Relaxed point defects in BaZrO3 (Pm-3m)

Each is one defect in a periodic cell, named by the atoms that it adds and removes. Nearby atoms may have rearranged, and its site needn't be the most stable one. Unless it was free, the lattice is the bulk crystal's, which may come from another functional.

Zr in place of one Ba atom (Ba11O36Zr13, charge +1, atomic moments summing to 0.7 μB), loosely relaxed in r2SCAN:
60
Lattice="4.2051 8.4101 4.2051 4.2051 4.2051 -8.4101 -4.2051 8.4101 -4.2051" pbc="T T T"
Zr 2.055 14.664 -10.556
O 0.027 10.44 -10.291
Ba -0.003 8.418 -8.392
O 2.264 10.495 -8.404
Ba -0.002 12.585 -8.387
O 1.909 14.703 -8.439
O 4.185 6.148 -6.673
O 4.226 14.728 -6.468
O -1.964 8.402 -6.405
O 0.007 10.518 -6.442
O 2.106 16.852 -6.418
Zr 2.086 6.364 -6.259
O 2.163 8.401 -6.328
Zr 2.094 10.528 -6.33
O 2.117 12.624 -6.328
Zr 2.082 14.721 -6.339
O 0.038 6.263 -6.211
O 6.254 8.423 -6.204
Zr -2.139 10.464 -6.227
O -0.002 14.713 -6.188
O 4.237 10.555 -6.131
O 6.43 12.63 -6.148
Ba -0.026 4.259 -4.224
O 2.261 6.258 -4.222
Ba -0.032 8.43 -4.189
Ba 4.177 8.409 -4.168
O 1.986 10.498 -4.214
O -1.817 10.601 -4.192
O 6.712 10.778 -4.207
Ba 0.029 12.616 -4.218
Ba 4.092 12.648 -4.201
Zr 7.491 12.835 -4.238
O 6.217 14.608 -4.216
O 2.231 14.75 -4.241
O 4.25 10.54 -2.295
O 6.464 12.629 -2.288
O 0.016 14.674 -2.284
O 0.021 6.325 -2.22
O -1.991 4.187 -2.082
O 2.028 4.184 -2.091
Zr -2.128 6.35 -2.134
Zr 2.089 6.294 -2.091
O 2.122 8.407 -2.124
Zr 2.091 10.516 -2.13
Zr 6.323 10.503 -2.061
O 2.124 12.613 -2.13
Zr 2.064 14.752 -2.083
O -1.985 8.402 -2.023
O 0.011 10.532 -1.951
O -0.022 1.861 -1.713
Ba -0.013 12.647 -0.055
Ba -0.015 4.205 -0.023
O 1.993 6.354 0.025
Ba -0.03 8.406 -0.04
Ba 4.217 8.379 0.003
O 2.323 10.485 0.002
O 6.128 10.566 0
O 2.065 14.633 -0.004
Zr 2.08 10.578 2.025
Zr 2.102 6.279 2.083

One Ba vacancy (Ba25O78Zr26, charge -2), relaxed in r2SCAN:
129
Lattice="12.6152 4.2051 0 0 12.6152 -4.2051 4.2051 0 12.6152" pbc="T T T"
O 0 6.309 -2.104
O 2.114 8.407 -2.089
O 6.306 8.41 -2.103
Zr 2.066 10.544 -2.135
O 4.202 10.5 -2.09
Zr 6.293 10.513 -2.098
O 8.404 10.513 -2.101
Zr 10.51 10.513 -2.102
O 6.296 12.615 -2.105
O 10.5 12.613 -2.09
O 8.407 14.703 -2.092
Zr 10.543 14.75 -2.138
O 2.189 12.614 -2.015
O 12.613 14.632 -2.015
O 6.306 2.102 0
O 2.194 2.189 0.001
Ba 4.202 4.195 -0.004
Ba 8.434 4.202 0.001
O 2.1 6.296 0.001
O 6.32 6.307 -0.004
O 10.424 6.394 -0.001
Ba 4.188 8.423 -0.015
Ba 8.42 8.406 -0.001
Ba 12.614 8.385 -0.004
O 2.117 10.5 0.002
O 6.304 10.52 0.005
O 10.517 10.503 0.002
Ba 4.195 12.619 -0.004
Ba 8.422 12.629 -0.016
Ba 12.619 12.619 -0.01
O 10.498 14.703 -0.002
Zr 2.07 2.067 2.07
O 4.208 2.115 2.116
Zr 6.307 2.103 2.105
O 2.118 4.203 2.114
O 6.317 4.207 2.099
Zr 2.107 6.294 2.102
O 4.21 6.306 2.095
Zr 6.32 6.311 2.099
O 8.41 6.32 2.113
Zr 10.545 6.273 2.069
O 2.103 8.404 2.102
O 6.305 8.413 2.096
O 10.502 8.409 2.116
Zr 2.103 10.51 2.102
O 4.207 10.516 2.113
Zr 6.31 10.517 2.116
O 8.413 10.519 2.099
Zr 10.516 10.499 2.105
O 12.618 10.501 2.103
O 6.307 12.619 2.114
O 10.519 12.61 2.101
Zr 10.513 14.713 2.089
O 12.614 14.72 2.089
O 10.427 4.204 2.189
O 12.616 6.395 2.186
O 2.115 2.115 4.207
O 6.307 2.104 4.211
Ba 4.19 4.189 4.191
Ba 8.415 4.205 4.194
Ba 12.618 4.206 4.181
O 2.103 6.308 4.205
O 6.301 6.306 4.202
O 10.501 6.318 4.204
Ba 4.204 8.42 4.21
Ba 8.41 8.41 4.205
Ba 12.616 8.4 4.2
O 6.322 10.502 4.206
O 10.517 10.516 4.208
Ba 4.202 12.616 4.229
Ba 8.405 12.615 4.215
Ba 12.63 12.632 4.218
O 10.516 14.717 4.199
O 14.701 14.706 4.202
O 4.204 10.43 6.219
O 6.395 12.617 6.22
O 2.103 0 6.307
O 4.206 2.101 6.317
Zr 6.307 2.107 6.321
O 8.41 2.102 6.308
O 6.302 4.211 6.309
O 10.512 4.202 6.296
O 4.202 6.318 6.308
Zr 6.304 6.321 6.304
O 8.407 6.303 6.309
Zr 10.51 6.304 6.294
O 12.613 6.304 6.299
Zr 14.717 6.31 6.308
O 6.316 8.412 6.294
O 10.516 8.408 6.313
O 14.716 8.416 6.309
Zr 6.274 10.547 6.342
O 8.41 10.499 6.299
Zr 10.499 10.51 6.311
O 12.61 10.515 6.314
Zr 14.713 10.526 6.308
O 10.502 12.613 6.311
O 14.705 12.617 6.294
Zr 10.513 14.717 6.305
O 12.612 14.703 6.297
Zr 14.75 14.753 6.34
O 6.319 2.118 8.412
Ba 4.201 4.201 8.421
Ba 8.398 4.191 8.427
Ba 12.625 4.202 8.413
O 6.305 6.317 8.408
O 10.513 6.301 8.405
O 14.706 6.319 8.407
Ba 4.206 8.436 8.413
Ba 8.4 8.416 8.41
Ba 12.632 8.397 8.425
O 6.392 10.426 8.411
O 10.502 10.513 8.413
O 14.719 10.524 8.409
Ba 8.385 12.618 8.409
Ba 12.618 12.626 8.413
O 14.63 14.63 8.409
O 4.207 2.187 10.427
O 14.629 4.207 10.426
Zr 6.277 2.071 10.547
O 8.413 2.118 10.499
O 6.318 4.208 10.5
O 10.526 4.206 10.515
Zr 6.31 6.307 10.512
O 8.416 6.306 10.512
Zr 10.527 6.307 10.508
O 12.617 6.323 10.497
Zr 14.754 6.277 10.545
O 14.707 8.413 10.498
